Relaxed surfaces of Y4PtS2 (Cmcm)

Miller indices refer to the conventional cell with roughly a = 3.9 Å, b = 12.7 Å, c = 13.4 Å. A slab's termination, or an adsorbate's site, needn't be the most stable one. Unless it was free, the lattice is the bulk crystal's, which may come from another functional.

A (011) slab (6 Pt, 12 S and 24 Y atoms, net moment 1.3 μB), relaxed in r2SCAN:
42
Lattice="3.8288 0 0 0 18.6863 0 0 0 30.2693" pbc="T T F"
Y 0 1.473 7.949
S 0 17.556 8.652
Y 0 5.003 9.044
Pt 1.914 2.797 9.375
S 1.914 6.944 9.543
Y 0 15.096 9.68
Y 1.914 18.109 10.569
Y 0 8.468 10.778
S 1.914 10.456 11.077
Y 0 2.533 11.475
Pt 1.914 14.674 11.626
Y 0 12.368 11.86
Y 1.914 5.685 12.241
S 0 18.652 12.45
S 1.914 3.126 13.346
Y 0 16.007 13.307
Pt 0 7.289 13.623
Y 1.914 9.464 13.667
Y 1.914 0.607 14.391
S 0 11.333 14.376
Y 0 3.773 15.135
Y 1.914 13.116 15.135
Y 1.914 6.939 15.878
S 0 14.898 15.893
Pt 0 0.256 16.646
Y 1.914 16.767 16.602
S 1.914 4.42 16.923
Y 0 10.224 16.963
S 0 7.579 17.819
Y 1.914 1.86 18.028
Y 0 13.864 18.409
Pt 1.914 11.557 18.643
Y 0 5.012 18.794
S 1.914 15.776 19.192
Y 0 17.764 19.491
Y 1.914 8.122 19.7
Y 0 11.136 20.59
S 1.914 0.601 20.726
Pt 1.914 4.749 20.894
Y 0 2.542 21.226
S 0 8.675 21.617
Y 0 6.073 22.321

A (023) slab (6 Pt, 12 S and 24 Y atoms, net moment 2.1 μB), relaxed in r2SCAN with the first 16 atoms held:
42
Lattice="3.8288 0 0 1.9144 23.5247 0 0 0 27.5797" pbc="T T F"
Y 1.914 11.704 11.965
S 3.829 13.703 12.328
S 3.829 2.215 12.523
Pt 3.829 9.588 12.557
Y 1.914 15.627 12.669
S 1.914 5.515 12.815
Pt 3.829 21.666 12.781
S 3.829 17.552 13.011
Y 1.914 19.55 13.374
Y 1.914 23.36 13.986
Y 1.914 3.215 14.291
Y 3.829 6.469 14.521
Y 1.914 9.724 14.751
Y 3.829 13.103 15.056
Y 3.829 16.913 15.668
S 1.914 18.912 16.031
Y 3.829 2.756 7.864
Y 3.829 6.493 8.266
S 1.914 8.487 8.408
Pt 1.914 4.342 8.998
S 3.829 0.32 9.101
S 1.914 12.242 9.193
Y 3.829 10.229 9.306
Y 3.829 14.226 9.649
Pt 1.914 16.242 9.867
Y 3.829 18.147 10.318
Y 1.914 21.611 10.654
Y 1.914 1.305 10.794
Y 3.829 4.561 11.092
Y 1.914 7.844 11.325
Y 3.829 20.953 16.008
S 1.914 7.407 16.229
Pt 3.829 3.318 16.38
Pt 1.914 14.707 16.443
S 3.829 10.705 16.529
S 1.914 22.695 16.901
Y 1.914 1.175 17.046
Y 1.914 4.947 17.566
Y 3.829 8.327 17.861
Y 1.914 11.742 18.221
Y 3.829 14.831 18.445
S 3.829 12.62 19.823

A (010) slab (4 Pt, 8 S and 16 Y atoms, net moment 2.7 μB), relaxed in r2SCAN:
28
Lattice="3.8288 0 0 0 13.6304 0 0 0 27.2622" pbc="T T F"
Y 0 1.682 7.787
Y 0 5.133 7.787
S 0 7.715 8.634
S 0 12.731 8.634
Pt 1.914 3.408 8.923
Y 0 10.223 9.84
Y 1.914 6.877 10.411
Y 1.914 13.569 10.411
Y 0 3.408 11.107
Pt 1.914 10.223 11.846
S 0 0.819 12.17
S 0 5.996 12.17
Y 0 8.511 13.246
Y 0 11.934 13.246
Y 1.914 1.696 14.016
Y 1.914 5.119 14.016
S 1.914 7.634 15.093
S 1.914 12.811 15.093
Pt 0 3.408 15.417
Y 1.914 10.223 16.155
Y 0 0.061 16.851
Y 0 6.754 16.851
Y 1.914 3.408 17.422
Pt 0 10.223 18.339
S 1.914 0.899 18.628
S 1.914 5.916 18.628
Y 1.914 8.497 19.475
Y 1.914 11.948 19.475

A (021) slab (4 Pt, 8 S and 16 Y atoms, net moment 1.1 μB), relaxed in r2SCAN with the first 13 atoms held:
28
Lattice="3.8288 0 0 1.9144 15.0544 0 0 0 27.2809" pbc="T T F"
Y 1.914 5.782 11.437
Pt 1.914 0.224 11.612
Y 3.829 11.597 11.787
Pt 3.829 7.916 11.962
Y 3.829 2.358 12.137
S 1.914 3.919 13.437
Y 1.914 14.318 13.588
S 1.914 11.589 13.742
Y 1.914 8.798 13.844
Y 3.829 5.427 14.681
Y 1.914 2.055 15.517
S 3.829 14.318 15.619
Y 3.829 11.59 15.773
S 3.829 1.009 7.829
Y 1.914 2.34 9.043
S 1.914 11.58 9.81
Y 1.914 14.3 9.848
S 3.829 4.142 10.017
Y 1.914 8.955 10.181
S 1.914 6.955 15.941
Y 3.829 8.463 17.306
Pt 3.829 2.951 17.511
Y 1.914 14.254 17.572
Pt 1.914 10.725 17.684
Y 1.914 5.063 17.908
Y 1.914 1.874 19.247
Y 3.829 11.563 19.429
S 3.829 14.273 19.562
